Relaxed structures: Pa-3 PdSb2(111) on Fd-3m LaNi2(111)

1 cell of PdSb2(111) on 3 of LaNi2(111), with [1-10] along [1-21]; the film is strained by −3.0% and −3.0% in the plane and +3.2% along its normal. The learned potential PET-MAD placed the film on the substrate, for up to three pairs of terminations. DFT then relaxed up to 6 Å on each side of the interface, with the rest of the substrate held and the rest of the film rigid, and the same atoms of each slab alone.

The strained slab of Pa-3 PdSb2(111) alone (16 Pd and 32 Sb atoms), relaxed in r2SCAN+rVV10:
48
Lattice="0 8.9122 0 -7.7181 -4.4561 0 0 0 28" pbc="T T F"
Sb -2.083 -0.364 6.703
Sb -0.008 3.974 6.822
Pd -4.877 -0.265 7.265
Pd -1.372 6.151 7.678
Sb -5.742 -2.799 7.934
Pd -0.747 1.724 8.087
Sb -3.43 1.755 8.446
Sb -6.687 1.693 8.672
Pd -4.989 3.854 9.091
Sb -0.936 8.261 9.485
Sb -2.756 5.055 9.617
Sb -4.707 -0.668 9.821
Sb -0.244 2.835 10.438
Pd -6.699 -3.866 11.132
Pd -6.634 0.555 11.143
Pd -2.81 2.771 11.11
Pd -2.757 7.206 11.162
Sb -5.405 2.799 11.627
Sb -2.827 0.539 12.596
Sb -4.679 6.078 12.597
Sb -0.835 6.164 12.598
Sb -6.027 -0.533 13.521
Sb -0.162 0.559 13.522
Sb -2.152 3.846 13.522
Sb -5.353 2.774 14.481
Pd -4.067 0.545 14.994
Pd -0.208 2.775 14.996
Pd -4.068 5.002 14.995
Pd -0.207 7.233 14.995
Sb -2.78 7.23 15.509
Sb -5.977 -2.711 16.483
Sb -2.072 1.597 16.48
Sb -0.297 4.978 16.48
Sb -5.339 0.515 17.34
Sb -7.319 3.891 17.34
Sb -3.399 3.917 17.339
Sb -2.778 7.229 18.39
Pd -5.352 2.777 18.67
Pd -5.368 -1.632 18.898
Pd -1.441 0.538 18.897
Pd -1.528 4.96 18.903
Sb -0.204 2.775 19.744
Sb -3.507 1.624 20.217
Sb -7.272 1.759 20.217
Sb -5.279 4.945 20.218
Sb -5.517 -0.299 21.292
Sb -0.225 0.009 21.293
Sb -2.606 4.169 21.304

The interface (18 La, 36 Ni, 16 Pd and 32 Sb atoms), relaxed in r2SCAN+rVV10:
102
Lattice="0 8.9122 0 -7.7181 -4.4561 0 0 0 40.96" pbc="T T F"
La -7.705 -4.446 6.503
La -5.132 0.01 6.503
La -2.559 4.466 6.503
Ni -6.442 -2.217 8.027
Ni -7.705 -0.021 8.029
Ni -2.56 -0.021 8.029
Ni -6.405 2.237 8.028
Ni -3.87 2.239 8.027
Ni -1.26 2.237 8.028
Ni -5.133 4.435 8.029
Ni -3.833 6.693 8.028
Ni -1.297 6.695 8.027
La -5.139 -0.005 9.611
La -7.711 4.451 9.611
La -2.566 4.451 9.611
Ni -7.713 -1.488 10.121
Ni -5.14 2.968 10.121
Ni -2.568 7.424 10.121
La -7.716 1.481 10.626
La -2.571 1.481 10.626
La -5.143 5.937 10.626
Ni -6.432 -0.743 12.189
Ni -3.859 -0.743 12.189
Ni -1.286 -0.743 12.189
Ni -5.145 1.485 12.189
Ni 0 1.485 12.189
Ni -6.432 3.713 12.189
Ni -3.859 3.713 12.189
Ni -1.286 3.713 12.189
Ni -2.573 5.941 12.189
La -2.628 1.446 13.75
La -5.107 5.936 13.73
La -0.007 6.008 13.754
Ni -2.554 4.447 14.197
Ni -5.152 0.005 14.283
Ni -0.006 0.007 14.304
La -0.018 2.964 14.813
La -2.546 -1.468 15.098
La -5.168 2.986 15.062
Ni -2.552 2.971 16.247
Ni -3.847 5.199 16.195
Ni -5.139 -1.503 16.332
Ni -6.46 0.764 16.346
Ni -1.278 5.202 16.289
Ni -3.872 0.77 16.405
Ni -1.259 0.761 16.439
Ni -6.462 5.173 16.41
Ni -0.026 7.482 16.499
La -7.537 -1.53 18.083
Ni -4.898 5.711 18.249
Ni -2.572 1.8 18.317
Sb -2.653 4.471 18.372
Ni -0.304 5.915 18.367
Pd -5.213 -0.032 18.47
La -5.396 2.822 18.538
La -2.611 -1.202 18.578
Pd -7.716 -4.309 18.824
Pd -1.085 4.518 20.54
Pd -3.846 1.001 20.574
Sb -1.398 1.779 20.707
Sb -5.274 5.857 20.691
Sb -0.241 7.094 20.776
Sb -6.269 -0.366 20.995
Sb -3.18 -1.156 21.867
Sb -5.231 2.681 21.917
Sb -2.438 4.717 22.799
Pd -5.015 0.357 23.273
Pd -1.141 2.537 23.349
Pd -5.027 4.812 23.348
Pd -1.163 7 23.388
Sb -7.602 -4.116 23.827
Sb -5.07 -1.885 24.795
Sb -3.073 1.401 24.794
Sb -6.92 1.484 24.793
Sb -0.552 3.642 25.719
Sb -4.393 3.719 25.718
Sb -2.403 7.009 25.719
Sb -7.593 -4.123 26.678
Pd -6.309 -1.894 27.192
Pd -2.447 0.334 27.192
Pd -6.306 2.561 27.191
Pd -2.449 4.79 27.193
Sb -5.02 0.333 27.706
Sb -2.503 2.573 28.664
Sb -0.497 5.845 28.661
Sb -4.339 5.951 28.66
Sb -7.555 -1.873 29.559
Sb -1.844 -0.764 29.556
Sb -5.662 3.636 29.557
Sb -5.022 0.334 30.584
Pd -7.596 -4.125 30.932
Pd -3.728 -1.909 31.075
Pd -7.61 0.33 31.073
Pd -3.728 2.576 31.073
Sb -2.449 4.79 31.699
Sb -5.691 -3.087 32.466
Sb -1.725 1.466 32.466
Sb -7.651 2.619 32.462
Sb -2.572 -1.347 33.495
Sb -7.699 -0.945 33.492
Sb -4.798 3.289 33.487
Sb -2.452 4.784 34.58

The strained slab of Pa-3 PdSb2(111) alone (16 Pd and 32 Sb atoms), relaxed in r2SCAN+rVV10:
48
Lattice="0 8.9122 0 -7.7181 -4.4561 0 0 0 28.8" pbc="T T F"
Sb -3.886 3.51 6.801
Sb -1.132 1.23 7.058
Pd -6.699 -1.91 7.168
Pd -6.655 4.164 7.448
Pd -1.482 4.043 8.006
Sb -0.525 6.589 8.23
Sb -4.672 5.914 8.297
Pd -2.995 1.757 8.768
Sb -6.954 -0.693 9.347
Sb -2.973 -0.728 9.306
Sb -5.403 2.697 9.307
Sb -2.412 4.768 10.38
Pd -4.947 0.405 10.779
Pd -4.999 4.868 10.823
Pd -1.1 2.587 10.869
Pd -1.158 7.048 10.862
Sb -7.566 -4.088 11.299
Sb -5.034 -1.812 12.301
Sb -3.037 1.474 12.3
Sb -6.884 1.556 12.298
Sb -0.516 3.715 13.224
Sb -4.356 3.791 13.224
Sb -2.367 7.081 13.224
Sb -7.557 -4.051 14.183
Pd -6.273 -1.822 14.697
Pd -2.411 0.406 14.697
Pd -6.27 2.633 14.696
Pd -2.413 4.862 14.698
Sb -4.984 0.405 15.211
Sb -2.467 2.645 16.169
Sb -0.461 5.917 16.166
Sb -4.303 6.023 16.165
Sb -7.519 -1.801 17.064
Sb -1.808 -0.692 17.062
Sb -5.626 3.708 17.062
Sb -4.986 0.406 18.089
Pd -7.56 -4.052 18.437
Pd -3.692 -1.837 18.58
Pd -7.574 0.402 18.579
Pd -3.692 2.648 18.578
Sb -2.413 4.862 19.204
Sb -5.655 -3.015 19.971
Sb -1.689 1.538 19.971
Sb -7.614 2.691 19.967
Sb -2.536 -1.275 21
Sb -7.663 -0.872 20.997
Sb -4.761 3.361 20.993
Sb -2.416 4.856 22.085

The interface (18 La, 36 Ni, 16 Pd and 32 Sb atoms), relaxed in r2SCAN+rVV10:
102
Lattice="0 8.9122 0 -7.7181 -4.4561 0 0 0 43.2" pbc="T T F"
La -7.714 1.48 7.511
La -2.568 1.48 7.511
La -5.141 5.936 7.511
Ni -7.708 -1.478 7.588
Ni -2.563 -1.478 7.588
Ni -5.136 2.978 7.588
Ni -7.713 -3.034 9.345
Ni -6.374 -0.717 9.35
Ni -3.91 -0.718 9.347
Ni -5.14 1.422 9.345
Ni -6.483 3.738 9.347
Ni -3.802 3.739 9.35
Ni -1.337 3.738 9.347
Ni -2.567 5.878 9.345
Ni -1.229 8.195 9.35
La -7.712 1.477 10.803
La -2.566 1.477 10.803
La -5.139 5.933 10.803
Ni -5.141 -0.005 11.437
Ni -7.714 4.452 11.437
Ni -2.568 4.452 11.437
La -7.714 -1.492 11.889
La -5.141 2.964 11.889
La -2.568 7.42 11.889
Ni -6.432 -3.713 13.469
Ni -5.145 -1.485 13.469
Ni -6.432 0.743 13.469
Ni -3.859 0.743 13.469
Ni -1.286 0.743 13.469
Ni -2.573 2.971 13.469
Ni -3.859 5.199 13.469
Ni -1.286 5.199 13.469
Ni 0 7.427 13.469
La -7.687 -1.477 15.033
La -2.598 -1.484 15.021
La -5.224 3.001 15.034
Ni -2.57 1.478 15.521
Ni -0.03 5.949 15.48
Ni -5.165 -2.964 15.587
La -2.592 4.413 16.164
La -5.133 0.048 16.294
La -0.066 0.015 16.308
Ni -6.596 2.223 17.541
Ni -3.792 2.224 17.527
Ni -0.036 4.515 17.484
Ni -1.313 6.66 17.517
Ni -3.863 -2.23 17.628
Ni -2.587 0.001 17.639
Ni -1.302 2.204 17.641
Ni -6.445 -2.218 17.664
Ni -5.189 4.559 17.697
Sb -5.223 2.702 19.558
La -2.691 4.602 19.584
Pd -0.164 3.361 19.682
La -7.687 -4.089 19.838
La -5.107 -0.63 19.792
Pd -2.77 1.474 19.767
Pd -2.171 7.419 19.788
Sb -7.706 1.471 20.895
Pd -5.067 4.769 21.372
Sb -3.482 6.799 22.122
Sb -2.013 1.935 22.19
Sb -6.984 -3.17 22.994
Sb -5.117 0.224 22.991
Sb -1.165 4.555 23.119
Sb -4.497 3.55 23.765
Pd -6.925 -0.955 24.518
Pd -3.184 1.321 24.526
Pd -7.002 3.568 24.551
Pd -3.081 5.74 24.55
Sb -1.833 -0.886 24.984
Sb -5.013 -2.002 25.988
Sb -7.005 1.285 25.986
Sb -1.139 2.368 25.987
Sb -4.34 1.305 26.912
Sb -6.33 4.592 26.912
Sb -2.486 4.67 26.911
Sb -1.813 -0.936 27.871
Pd -4.385 -0.933 28.385
Pd -0.527 1.292 28.384
Pd -4.386 3.522 28.386
Pd -0.527 5.747 28.384
Sb -6.958 -0.936 28.899
Sb -6.276 2.358 29.854
Sb -2.439 2.46 29.857
Sb -4.446 5.739 29.853
Sb -7.596 -4.235 30.749
Sb -1.78 5.728 30.75
Sb -3.78 0.156 30.752
Sb -6.958 -0.934 31.777
Pd -1.81 -0.934 32.124
Pd -5.663 -3.176 32.268
Pd -5.661 1.306 32.266
Pd -1.829 3.522 32.266
Sb -4.386 3.522 32.892
Sb -3.661 -2.066 33.659
Sb -1.869 1.233 33.659
Sb -7.622 2.485 33.655
Sb -4.513 0.745 34.685
Sb -1.911 4.805 34.68
Sb -6.727 5.016 34.688
Sb -4.379 3.521 35.772
